Relaxed structures from a DFT study of W in place of Hf at the 180° domain wall on (010) in polar orthorhombic (Pca21) HfO2

They can include metastable forms and reference structures, such as a clean host or a free molecule. Learned potentials proposed many of the starting structures, and made any amorphous part.

The defect with the wall at one place (Hf71O144W, charge +2), relaxed in r2SCAN+rVV10:
216
Lattice="5.0433 5.2312 0 -5.0433 5.2312 0 -0.0006 0.0002 45.3435" pbc="T T T"
Hf 0.115 2.53 1.228
Hf -2.41 5.326 1.226
Hf 2.634 5.326 1.226
Hf 0.115 7.762 1.228
O -0.691 0.733 2.229
O -0.691 5.964 2.229
O -3.213 7.118 2.23
O 1.83 7.118 2.23
O -0.79 3.388 2.811
O -3.311 4.462 2.81
O 1.732 4.462 2.81
O -0.79 8.62 2.811
Hf -2.505 2.77 3.885
Hf 2.538 2.77 3.885
Hf 0.016 5.081 3.884
Hf 0.016 10.312 3.884
O -1.23 1.414 4.863
O -3.751 6.435 4.863
O 1.292 6.435 4.863
O -1.23 6.645 4.863
O 1.289 3.829 5.237
O -1.232 4.02 5.237
O 3.811 4.02 5.237
O 1.289 9.06 5.237
Hf 0.029 2.453 6.223
Hf -2.493 5.395 6.224
Hf 2.55 5.395 6.224
Hf 0.029 7.684 6.223
O 1.841 1.918 7.215
O -0.68 5.929 7.215
O 4.363 5.93 7.215
O 1.841 7.149 7.215
O -0.676 3.311 7.919
O -3.198 4.536 7.919
O 1.845 4.536 7.919
O -0.676 8.542 7.919
Hf -2.491 2.779 8.896
Hf 2.552 2.779 8.896
Hf 0.03 5.067 8.896
Hf 0.03 10.298 8.896
O -1.237 1.403 9.899
O -3.759 6.442 9.899
O 1.284 6.442 9.899
O -1.237 6.634 9.899
O 1.298 3.814 10.271
O -1.224 4.031 10.271
O 3.82 4.031 10.271
O 1.298 9.045 10.271
Hf 0.015 2.462 11.236
Hf -2.507 5.381 11.238
Hf 2.536 5.381 11.238
Hf 0.015 7.693 11.236
O 1.713 1.832 12.333
O -0.808 6.012 12.334
O 4.235 6.012 12.334
O 1.713 7.063 12.333
O -0.694 3.35 12.898
O -3.214 4.494 12.901
O 1.829 4.494 12.901
O -0.693 8.581 12.899
Hf -2.402 2.703 13.89
Hf -4.928 5.135 13.893
Hf 0.116 5.135 13.892
Hf -2.402 7.934 13.89
O 1.322 3.673 15.142
O -1.198 4.157 15.145
O 3.845 4.157 15.146
O 1.322 8.905 15.143
O -1.289 1.463 15.173
O -3.812 6.367 15.181
O 1.232 6.368 15.18
O -1.289 6.694 15.173
Hf -0.041 2.695 16.32
Hf -2.565 5.13 16.321
Hf 2.477 5.131 16.321
Hf -0.042 7.926 16.32
O -1.768 3.33 17.386
O -4.288 4.488 17.389
O 0.752 4.491 17.386
O -1.769 8.562 17.387
O 0.766 1.861 18
O -1.757 5.958 17.999
O 3.287 5.96 17.998
O 0.764 7.093 17.999
Hf -0.006 0.138 18.986
Hf -0.007 5.366 18.987
Hf -2.527 7.683 18.986
Hf 2.514 7.686 18.985
O 1.261 3.807 20.028
O -1.261 4.009 20.035
O 3.784 4.012 20.032
O 1.258 9.041 20.038
O -1.309 1.396 20.406
O -3.832 6.421 20.416
O 1.213 6.425 20.41
O -1.308 6.626 20.41
Hf -0.025 2.757 21.331
Hf -2.546 5.053 21.336
Hf 2.501 5.06 21.326
Hf -0.024 7.993 21.331
O -1.829 3.307 22.394
O 0.699 4.502 22.375
O -1.834 8.544 22.383
O 0.699 9.728 22.417
O 0.642 1.911 23.103
O -1.88 5.906 23.088
O 3.167 5.911 23.091
O 0.64 7.147 23.093
Hf -0.067 0.154 24.025
Hf -0.049 5.37 23.989
Hf -2.586 7.672 23.995
Hf 2.449 7.665 24.015
O -1.293 4 25.045
O 1.22 3.808 25.058
O 3.739 4.002 25.057
O 1.211 9.038 25.154
O 1.165 6.394 25.427
O -1.343 6.611 25.421
O -3.879 6.415 25.492
O 3.682 6.626 25.451
Hf -2.535 5.07 26.339
Hf -0.076 2.769 26.356
Hf 2.459 5.043 26.36
Hf -0.088 7.932 26.354
O -1.902 3.316 27.39
O 3.157 3.283 27.378
O 0.674 4.473 27.439
O 0.55 9.821 27.57
O 0.702 7.132 28.046
O -1.872 5.93 28.056
O 3.295 5.879 28.12
O 0.536 1.853 28.151
Hf -2.614 7.677 29.024
W -0.064 0.163 29.087
Hf -0.071 5.406 29.07
Hf 2.471 7.7 29.073
O -1.341 4.053 30.046
O 3.773 4.151 29.97
O 1.141 9.094 29.969
O 1.221 3.784 30.073
O -3.9 6.309 30.311
O -1.268 1.409 30.383
O 1.208 6.459 30.417
O -1.361 6.711 30.398
Hf -0.071 2.819 31.458
Hf -2.569 5.077 31.466
Hf 2.452 5.097 31.459
Hf -0.05 8.016 31.457
O 3.188 3.341 32.347
O -1.877 3.32 32.37
O -4.373 4.536 32.373
O 0.649 4.562 32.39
O 0.745 1.893 33.018
O -1.8 5.964 33.067
O 3.23 5.971 33.068
O 0.703 7.153 33.079
Hf -0.008 0.177 34.123
Hf -0.008 5.415 34.146
Hf -2.524 7.701 34.119
Hf 2.507 7.698 34.145
O 1.227 3.842 35.03
O -1.298 4.032 35.033
O 3.749 4.032 35.026
O 1.224 9.081 35.039
O -1.248 1.406 35.433
O -3.773 6.475 35.416
O 1.273 6.475 35.444
O -1.255 6.643 35.436
Hf -0.01 2.801 36.465
Hf -2.537 5.082 36.466
Hf 2.514 5.075 36.466
Hf -0.013 8.034 36.47
O -1.839 3.318 37.389
O -4.362 4.566 37.391
O 0.684 4.563 37.388
O -1.838 8.549 37.392
O 0.717 1.927 38.102
O -1.808 5.95 38.105
O 3.235 5.951 38.104
O 0.711 7.162 38.109
Hf 0.006 0.178 39.144
Hf 0.007 5.408 39.142
Hf -2.514 7.699 39.143
Hf 2.528 7.701 39.141
O 1.249 3.841 40.074
O -1.273 4.035 40.075
O 3.771 4.035 40.075
O 1.249 9.073 40.075
O -1.239 1.421 40.455
O -3.76 6.456 40.456
O 1.283 6.455 40.456
O -1.239 6.651 40.456
Hf 0.018 2.782 41.482
Hf -2.503 5.092 41.481
Hf 2.54 5.092 41.481
Hf 0.019 8.012 41.482
O -1.732 3.371 42.486
O -4.253 4.502 42.486
O 0.791 4.502 42.486
O -1.732 8.602 42.485
O 0.755 1.905 43.099
O -1.766 5.968 43.098
O 3.278 5.968 43.097
O 0.755 7.136 43.099
Hf -0.04 0.1 44.146
Hf -0.04 5.331 44.146
Hf -2.559 7.767 44.147
Hf 2.484 7.767 44.147
O -1.208 1.553 45.336
O 1.26 3.776 45.318
O -1.263 4.087 45.312
O 3.781 4.087 45.311
O -3.729 6.31 45.333
O 1.314 6.31 45.333
O -1.208 6.784 45.336
O 1.26 9.007 45.318

The defect with the wall at one place (Hf71O144W, charge +2), relaxed in r2SCAN+rVV10:
216
Lattice="5.0433 5.2312 0 -5.0433 5.2312 0 -0.0006 0.0002 45.3435" pbc="T T T"
O -1.369 1.558 0.008
O 1.242 3.77 0.039
O -1.279 4.095 0.045
O 3.764 4.095 0.047
O -3.893 6.306 0.012
O 1.151 6.306 0.011
O -1.37 6.79 0.007
O 1.241 9.001 0.038
Hf -0.006 2.537 1.185
Hf -2.525 5.332 1.186
Hf 2.517 5.332 1.186
Hf -0.006 7.768 1.185
O 1.722 1.901 2.252
O -0.8 5.972 2.251
O 4.24 5.974 2.254
O 1.721 7.133 2.251
O -0.811 3.37 2.864
O -3.335 4.503 2.862
O 1.71 4.505 2.864
O -0.813 8.602 2.864
Hf -2.56 2.777 3.849
Hf -0.041 10.325 3.85
Hf 2.48 2.78 3.851
Hf -0.04 5.097 3.852
O -1.305 1.422 4.902
O -3.831 6.451 4.896
O 1.215 6.454 4.899
O -1.307 6.656 4.892
O 1.262 3.837 5.274
O -1.26 4.038 5.274
O 3.786 4.042 5.28
O 1.262 9.067 5.269
Hf -0.022 2.47 6.194
Hf -2.547 5.403 6.19
Hf 2.5 5.41 6.2
Hf -0.021 7.706 6.195
O 1.788 1.919 7.246
O -0.745 5.96 7.238
O 4.298 5.966 7.28
O 1.784 7.156 7.257
O -0.686 3.316 7.956
O -3.213 4.552 7.955
O 1.834 4.557 7.951
O -0.688 8.552 7.966
Hf -2.495 2.798 8.879
Hf 2.54 2.791 8.858
Hf 0.004 5.093 8.851
Hf 0.022 10.309 8.888
O -3.784 6.461 9.919
O 1.248 6.463 9.907
O -1.266 6.654 9.92
O -1.257 1.425 10.016
O 1.298 3.852 10.284
O -1.211 4.069 10.29
O 1.315 9.069 10.314
O 3.833 4.048 10.354
Hf 0.042 2.531 11.217
Hf -2.505 5.419 11.222
Hf 2.49 5.393 11.201
Hf 0.031 7.694 11.218
O 1.841 1.949 12.24
O -0.72 5.99 12.301
O 1.857 7.147 12.252
O -0.595 0.642 12.432
O -0.748 3.33 12.908
O 1.826 4.533 12.917
O -3.341 4.584 12.982
O -0.582 8.61 13.013
Hf -2.516 2.763 13.935
Hf 2.569 2.786 13.886
Hf 0.025 5.057 13.932
W 0.019 10.3 13.949
O -1.186 1.369 14.832
O -3.818 6.311 14.832
O 1.296 6.41 14.908
O -1.266 6.679 14.934
O 3.855 4.154 15.173
O 1.222 9.054 15.245
O 1.315 3.752 15.26
O -1.254 4.004 15.278
Hf 0.004 2.447 16.319
Hf -2.497 5.366 16.321
Hf 2.523 5.386 16.328
Hf 0.025 7.644 16.32
O 1.81 1.89 17.209
O 4.328 5.926 17.235
O 1.831 7.142 17.232
O -0.694 5.901 17.252
O -0.749 3.31 17.941
O -3.276 4.491 17.93
O 1.754 4.498 17.928
O -0.791 8.57 17.879
Hf -2.552 2.764 19.007
Hf 2.479 2.761 18.98
Hf -0.037 5.048 19.008
Hf -0.038 10.285 18.985
O -1.269 1.382 19.901
O -3.793 6.43 19.888
O 1.253 6.43 19.895
O -1.272 6.621 19.892
O 1.209 3.819 20.298
O -1.318 3.988 20.305
O 3.727 3.988 20.277
O 1.202 9.056 20.294
Hf -0.032 2.429 21.332
Hf -2.56 5.387 21.329
Hf 2.492 5.38 21.328
Hf -0.035 7.662 21.328
O 1.792 1.913 22.255
O -0.731 5.899 22.251
O 4.316 5.897 22.253
O 1.793 7.144 22.252
O -0.757 3.3 22.971
O -3.281 4.511 22.967
O 1.762 4.513 22.968
O -0.763 8.536 22.964
Hf -2.574 2.761 24.004
Hf 2.468 2.763 24.006
Hf -0.053 5.055 24.005
Hf -0.052 10.285 24.007
O -1.294 1.39 24.939
O -3.816 6.427 24.939
O 1.227 6.427 24.938
O -1.294 6.622 24.938
O 1.192 3.811 25.319
O -1.33 4.008 25.319
O 3.714 4.007 25.319
O 1.192 9.041 25.318
Hf -0.066 2.45 26.347
Hf -2.587 5.369 26.345
Hf 2.456 5.37 26.345
Hf -0.065 7.681 26.347
O 1.683 1.859 27.35
O -0.839 5.961 27.35
O 4.204 5.961 27.351
O 1.684 7.09 27.35
O -0.804 3.327 27.963
O -3.327 4.493 27.961
O 1.717 4.493 27.961
O -0.804 8.558 27.963
Hf -2.533 2.695 29.012
Hf 2.51 2.695 29.012
Hf -0.009 5.131 29.011
Hf -0.009 10.362 29.011
O -1.308 1.456 30.183
O 1.16 3.678 30.201
O -1.363 4.152 30.198
O 3.68 4.152 30.198
O -3.828 6.375 30.176
O 1.215 6.375 30.176
O -1.308 6.687 30.183
O 1.16 8.91 30.201
Hf -0.163 2.701 31.437
Hf -2.681 5.136 31.435
Hf 2.362 5.136 31.435
Hf -0.163 7.932 31.437
O -1.877 3.345 32.44
O 3.166 3.345 32.44
O 0.643 4.498 32.438
O 0.643 9.73 32.438
O 0.742 1.843 33.02
O -1.78 6 33.019
O 3.263 6.001 33.019
O 0.742 7.074 33.02
Hf -0.065 0.15 34.093
Hf -0.065 5.382 34.093
Hf -2.587 7.692 34.095
Hf 2.456 7.692 34.095
O 1.181 3.817 35.073
O -1.341 4.027 35.073
O 3.702 4.027 35.073
O 1.181 9.049 35.073
O -1.339 1.402 35.447
O -3.86 6.442 35.447
O 1.183 6.442 35.447
O -1.339 6.633 35.447
Hf -0.078 2.779 36.433
Hf -2.599 5.067 36.434
Hf 2.444 5.067 36.434
Hf -0.078 8.01 36.433
O -1.89 3.314 37.425
O 3.153 3.314 37.425
O 0.631 4.533 37.425
O 0.631 9.764 37.425
O 0.628 1.921 38.13
O -1.894 5.927 38.13
O 3.149 5.927 38.13
O 0.628 7.152 38.13
Hf -0.079 0.165 39.106
Hf -0.079 5.396 39.106
Hf -2.601 7.684 39.107
Hf 2.443 7.684 39.107
O 1.189 3.83 40.109
O -1.333 4.021 40.109
O 3.71 4.021 40.109
O 1.189 9.061 40.109
O -1.346 1.418 40.481
O -3.868 6.432 40.481
O 1.175 6.432 40.481
O -1.346 6.649 40.481
Hf -0.063 2.77 41.446
Hf -2.584 5.082 41.447
Hf 2.459 5.082 41.448
Hf -0.063 8.002 41.446
O -1.762 3.4 42.542
O -4.284 4.452 42.543
O 0.759 4.451 42.544
O -1.762 8.631 42.543
O 0.644 1.883 43.109
O -1.879 5.969 43.111
O 3.165 5.968 43.112
O 0.644 7.114 43.109
Hf 2.354 2.529 44.1
Hf -0.164 5.329 44.102
Hf 4.879 5.328 44.102
Hf 2.354 7.761 44.1

The defect with the wall at one place (Hf71O144W, charge +2), relaxed in r2SCAN+rVV10:
216
Lattice="5.0433 5.2312 0 -5.0433 5.2312 0 -0.0006 0.0002 45.3435" pbc="T T T"
O 1.272 3.777 -0.004
O 1.272 9.008 -0.004
Hf 0.085 2.53 1.204
Hf -2.439 5.325 1.204
Hf 2.604 5.325 1.204
Hf 0.085 7.762 1.204
O 1.806 1.892 2.231
O -0.715 5.959 2.23
O 4.328 5.959 2.23
O 1.806 7.123 2.231
O -0.779 3.372 2.83
O -3.301 4.478 2.829
O 1.743 4.478 2.829
O -0.779 8.603 2.83
Hf -2.514 2.77 3.867
Hf 2.529 2.77 3.867
Hf 0.007 5.081 3.866
Hf 0.007 10.312 3.866
O -1.25 1.41 4.871
O -3.771 6.438 4.871
O 1.272 6.439 4.871
O -1.25 6.641 4.871
O 1.289 3.827 5.247
O -1.232 4.022 5.246
O 3.811 4.022 5.247
O 1.289 9.058 5.247
Hf 0.017 2.454 6.206
Hf -2.505 5.393 6.206
Hf 2.539 5.393 6.206
Hf 0.017 7.686 6.206
O 1.822 1.91 7.227
O -0.699 5.937 7.227
O 4.345 5.936 7.226
O 1.823 7.142 7.226
O -0.677 3.308 7.927
O -3.198 4.538 7.928
O 1.845 4.538 7.927
O -0.676 8.539 7.927
Hf -2.491 2.78 8.878
Hf 2.552 2.779 8.879
Hf 0.03 5.065 8.878
Hf 0.03 10.298 8.879
O -1.249 1.406 9.913
O -3.769 6.438 9.918
O 1.273 6.439 9.913
O -1.25 6.636 9.915
O 1.306 3.801 10.277
O -1.216 4.042 10.277
O 3.828 4.042 10.276
O 1.307 9.035 10.279
Hf 0.009 2.463 11.223
Hf -2.512 5.378 11.228
Hf 2.53 5.38 11.225
Hf 0.011 7.694 11.221
O 1.651 1.79 12.383
O 4.179 6.048 12.375
O -0.864 6.052 12.377
O 1.659 7.028 12.371
O -0.703 3.373 12.886
O -3.216 4.473 12.899
O 1.823 4.473 12.89
O -0.695 8.609 12.885
Hf -2.386 2.699 13.863
Hf -4.909 5.139 13.867
Hf 0.128 5.13 13.87
Hf -2.376 7.933 13.856
O 1.349 3.645 15.137
O 3.877 4.166 15.15
O -1.339 1.478 15.199
O -1.171 4.159 15.155
O -3.87 6.326 15.243
O 1.181 6.334 15.217
O -1.339 6.707 15.197
O 1.344 8.88 15.151
Hf -0.036 2.679 16.308
Hf -2.565 5.11 16.316
Hf 2.486 5.125 16.303
Hf -0.042 7.912 16.303
O -1.74 3.334 17.418
O 0.789 4.45 17.398
O -1.748 8.573 17.402
O -4.25 4.442 17.455
O 0.743 1.843 18.017
O -1.769 5.961 17.989
O 3.273 5.961 18
O 0.746 7.072 17.996
Hf -0.026 5.335 18.947
Hf -0.043 0.123 18.99
Hf -2.561 7.691 18.953
Hf 2.47 7.684 18.975
O -1.281 4.017 20.037
O 3.751 4.018 20.049
O 1.233 3.775 20.051
O 1.226 9.005 20.151
O 1.161 6.367 20.386
O -1.349 6.619 20.378
O 3.678 6.638 20.411
O -3.884 6.387 20.459
Hf -0.073 2.754 21.335
Hf 2.462 5.045 21.339
Hf -2.529 5.07 21.318
Hf -0.087 7.912 21.331
O -1.885 3.317 22.38
O 0.69 4.462 22.426
O -1.87 8.515 22.364
O 0.568 9.812 22.559
O -1.852 5.934 23.027
O 0.723 7.121 23.017
O 0.553 1.846 23.127
O 3.314 5.879 23.094
Hf -0.062 5.4 24.045
Hf -2.607 7.677 24
W -0.056 0.159 24.063
Hf 2.478 7.7 24.052
O -1.334 4.054 25.029
O 3.78 4.151 24.952
O 1.149 9.084 24.957
O 1.228 3.778 25.057
O -3.895 6.303 25.289
O -1.265 1.409 25.364
O 1.211 6.453 25.396
O -1.357 6.71 25.378
Hf -0.068 2.817 26.436
Hf -2.565 5.075 26.444
Hf 2.456 5.095 26.437
Hf -0.046 8.013 26.435
O 3.191 3.34 27.329
O -1.873 3.319 27.352
O -4.37 4.535 27.355
O 0.653 4.56 27.372
O 0.746 1.892 27.999
O -1.799 5.963 28.048
O 3.231 5.97 28.05
O 0.704 7.152 28.061
Hf -0.007 0.176 29.1
Hf -0.008 5.414 29.124
Hf -2.523 7.699 29.096
Hf 2.507 7.697 29.123
O 1.228 3.842 30.01
O -1.297 4.029 30.013
O 3.75 4.029 30.006
O 1.225 9.081 30.019
O -1.25 1.403 30.415
O -3.775 6.475 30.398
O 1.27 6.475 30.426
O -1.257 6.64 30.418
Hf -0.013 2.802 31.441
Hf -2.54 5.079 31.442
Hf 2.511 5.072 31.442
Hf -0.016 8.035 31.446
O -1.849 3.313 32.364
O -4.372 4.57 32.366
O 0.674 4.567 32.363
O -1.848 8.543 32.367
O 0.707 1.931 33.088
O -1.818 5.944 33.091
O 3.225 5.945 33.09
O 0.701 7.166 33.094
Hf 0.006 0.183 34.122
Hf 0.006 5.413 34.12
Hf -2.515 7.692 34.122
Hf 2.528 7.694 34.119
O 1.251 3.854 35.038
O -1.27 4.021 35.038
O 3.773 4.021 35.039
O 1.251 9.086 35.038
O -1.244 1.401 35.446
O -3.766 6.476 35.446
O 1.278 6.475 35.447
O -1.244 6.631 35.447
Hf 0.003 2.8 36.448
Hf -2.518 5.074 36.447
Hf 2.525 5.074 36.447
Hf 0.004 8.031 36.448
O -1.828 3.314 37.395
O -4.349 4.559 37.395
O 0.694 4.559 37.395
O -1.828 8.545 37.395
O 0.704 1.933 38.116
O -1.817 5.939 38.117
O 3.227 5.939 38.116
O 0.704 7.164 38.116
Hf 0.004 0.176 39.124
Hf 0.004 5.407 39.124
Hf -2.518 7.695 39.123
Hf 2.526 7.695 39.124
O 1.256 3.841 40.082
O -1.266 4.028 40.082
O 3.777 4.028 40.082
O 1.256 9.072 40.082
O -1.251 1.418 40.462
O -3.772 6.451 40.462
O 1.271 6.451 40.462
O -1.251 6.649 40.463
Hf 0.015 2.779 41.462
Hf -2.507 5.088 41.461
Hf 2.537 5.088 41.461
Hf 0.015 8.011 41.462
O -1.722 3.38 42.501
O -4.243 4.488 42.5
O 0.8 4.487 42.5
O -1.722 8.611 42.501
O 0.732 1.901 43.102
O -1.789 5.966 43.101
O 3.254 5.966 43.101
O 0.732 7.132 43.102
Hf -0.066 0.098 44.124
Hf -0.066 5.329 44.124
Hf -2.585 7.765 44.125
Hf 2.458 7.765 44.125
O -1.253 1.548 45.338
O -1.25 4.082 45.335
O 3.793 4.082 45.335
O -3.774 6.311 45.337
O 1.269 6.311 45.337
O -1.253 6.78 45.338

The defect with the wall at one place (Hf71O144W, charge +2), relaxed in r2SCAN+rVV10:
216
Lattice="5.0433 5.2312 0 -5.0433 5.2312 0 -0.0006 0.0002 45.3435" pbc="T T T"
O -1.263 1.545 -0.003
O 1.263 3.773 0.002
O -1.263 6.776 -0.003
O 1.263 9.005 0.002
Hf 0.074 2.524 1.206
Hf -2.453 5.317 1.204
Hf 2.59 5.317 1.204
Hf 0.074 7.755 1.206
O 1.792 1.882 2.232
O -0.727 5.948 2.229
O 4.316 5.948 2.229
O 1.792 7.113 2.232
O -0.798 3.36 2.832
O -3.318 4.47 2.832
O 1.725 4.47 2.832
O -0.798 8.591 2.832
Hf -2.536 2.761 3.87
Hf 2.507 2.761 3.87
Hf -0.015 5.069 3.867
Hf -0.015 10.3 3.867
O -1.274 1.397 4.871
O -3.795 6.43 4.871
O 1.248 6.43 4.871
O -1.274 6.628 4.871
O -1.257 4.008 5.25
O 3.786 4.008 5.25
O 1.264 3.818 5.25
O 1.264 9.05 5.25
Hf -0.009 2.441 6.207
Hf -2.531 5.383 6.208
Hf 2.513 5.383 6.208
Hf -0.009 7.673 6.207
O 1.806 1.906 7.219
O -0.715 5.917 7.219
O 4.329 5.916 7.219
O 1.807 7.137 7.219
O -0.706 3.288 7.937
O -3.227 4.532 7.937
O 1.817 4.532 7.937
O -0.705 8.519 7.937
Hf -2.536 2.772 8.885
Hf 2.508 2.772 8.885
Hf -0.014 5.046 8.883
Hf -0.014 10.277 8.884
O -1.292 1.372 9.891
O -3.813 6.444 9.891
O 1.229 6.443 9.891
O -1.293 6.603 9.892
O 1.258 3.819 10.294
O -1.264 3.995 10.294
O 3.78 3.995 10.295
O 1.258 9.052 10.295
Hf -0.024 2.433 11.213
Hf -2.545 5.38 11.213
Hf 2.498 5.38 11.215
Hf -0.023 7.664 11.214
O 1.778 1.886 12.26
O -0.74 5.923 12.256
O 4.305 5.921 12.256
O 1.784 7.122 12.254
O -0.703 3.284 12.959
O -3.222 4.527 12.965
O 1.822 4.526 12.962
O -0.697 8.513 12.965
Hf -2.521 2.766 13.888
Hf 2.523 2.759 13.891
Hf -0.002 5.043 13.889
Hf 0.004 10.278 13.888
O -1.289 1.391 14.946
O 1.23 6.421 14.943
O -3.811 6.41 14.966
O -1.296 6.615 14.953
O 1.279 3.771 15.304
O -1.242 4.03 15.309
O 3.805 4.027 15.307
O 1.286 9.007 15.322
Hf -0.032 2.443 16.244
Hf 2.501 5.365 16.224
Hf -0.025 7.674 16.234
Hf -2.552 5.348 16.256
O 4.117 6.034 17.42
O -0.931 6.055 17.416
O 1.594 6.981 17.422
O 1.574 1.739 17.453
O -0.761 3.351 17.905
O 1.789 4.42 17.879
O -0.709 8.603 17.917
O -3.251 4.448 17.963
Hf 0.118 5.101 18.84
Hf -2.398 7.937 18.844
Hf -2.448 2.678 18.901
Hf -4.941 5.146 18.899
O -1.39 1.487 20.247
O 1.339 3.629 20.163
O -1.171 4.157 20.16
O 3.848 4.168 20.176
O 1.137 6.303 20.201
O -1.395 6.68 20.197
O -3.935 6.299 20.343
O 1.316 8.867 20.268
Hf -0.07 2.685 21.333
Hf -2.526 5.126 21.306
Hf 2.45 5.119 21.344
Hf -0.114 7.835 21.305
O -1.806 3.35 22.406
O 0.769 4.442 22.447
O -1.79 8.555 22.382
O -4.371 4.581 22.593
O -1.723 6.005 22.938
O 0.853 7.072 22.922
O 3.422 5.924 23.031
O 0.66 1.835 23.086
Hf -0.014 5.394 24.022
Hf -2.567 7.713 23.978
Hf 2.524 7.722 24.035
W -0.005 0.151 24.053
O 3.811 4.186 24.946
O -1.3 4.09 25.029
O 1.18 9.058 24.969
O 1.265 3.774 25.067
O -1.224 1.44 25.34
O -3.85 6.292 25.264
O -1.322 6.736 25.346
O 1.245 6.447 25.366
Hf -0.037 2.828 26.434
Hf -2.532 5.088 26.442
Hf 2.487 5.112 26.433
Hf -0.017 8.012 26.431
O 3.231 3.358 27.326
O -1.831 3.338 27.355
O -4.331 4.54 27.354
O 0.695 4.568 27.375
O 0.792 1.895 27.983
O -1.749 5.985 28.032
O 3.276 5.989 28.038
O 0.754 7.153 28.046
Hf 0.024 0.185 29.092
Hf 0.025 5.424 29.12
Hf -2.492 7.713 29.088
Hf 2.54 7.708 29.119
O 1.256 3.85 30.008
O -1.269 4.043 30.011
O 3.778 4.042 30.003
O 1.253 9.088 30.016
O -1.22 1.414 30.41
O -3.745 6.484 30.389
O 1.299 6.484 30.421
O -1.228 6.652 30.411
Hf 0.013 2.811 31.438
Hf -2.514 5.089 31.437
Hf 2.538 5.081 31.438
Hf 0.01 8.045 31.442
O -1.823 3.322 32.362
O -4.347 4.58 32.363
O 0.701 4.577 32.361
O -1.822 8.553 32.365
O 0.73 1.938 33.083
O -1.795 5.955 33.087
O 3.248 5.956 33.087
O 0.723 7.174 33.091
Hf 0.024 0.191 34.119
Hf 0.025 5.421 34.117
Hf -2.496 7.701 34.118
Hf 2.546 7.703 34.116
O 1.267 3.861 35.035
O -1.254 4.03 35.036
O 3.79 4.029 35.037
O 1.267 9.093 35.036
O -1.228 1.408 35.443
O -3.749 6.483 35.443
O 1.294 6.482 35.444
O -1.228 6.638 35.444
Hf 0.017 2.808 36.446
Hf -2.504 5.08 36.445
Hf 2.538 5.08 36.445
Hf 0.018 8.038 36.446
O -1.815 3.32 37.394
O -4.336 4.565 37.394
O 0.707 4.565 37.394
O -1.815 8.551 37.394
O 0.714 1.938 38.114
O -1.807 5.946 38.114
O 3.236 5.946 38.114
O 0.714 7.169 38.114
Hf 0.01 0.18 39.123
Hf 0.01 5.412 39.123
Hf -2.511 7.701 39.122
Hf 2.532 7.701 39.122
O 1.259 3.845 40.082
O -1.262 4.034 40.082
O 3.781 4.034 40.082
O 1.259 9.076 40.082
O -1.247 1.423 40.461
O -3.769 6.456 40.462
O 1.275 6.456 40.462
O -1.247 6.654 40.461
Hf 0.016 2.783 41.462
Hf -2.506 5.091 41.459
Hf 2.537 5.091 41.459
Hf 0.016 8.014 41.462
O -1.722 3.384 42.501
O -4.242 4.491 42.501
O 0.801 4.491 42.501
O -1.722 8.615 42.501
O 0.727 1.904 43.102
O -1.793 5.971 43.099
O 3.251 5.971 43.099
O 0.727 7.135 43.102
Hf -0.074 0.098 44.123
Hf -0.074 5.329 44.123
Hf -2.59 7.766 44.126
Hf 2.453 7.766 44.125
O -1.261 4.079 45.331
O 3.782 4.079 45.331
O -3.783 6.308 45.334
O 1.261 6.308 45.334
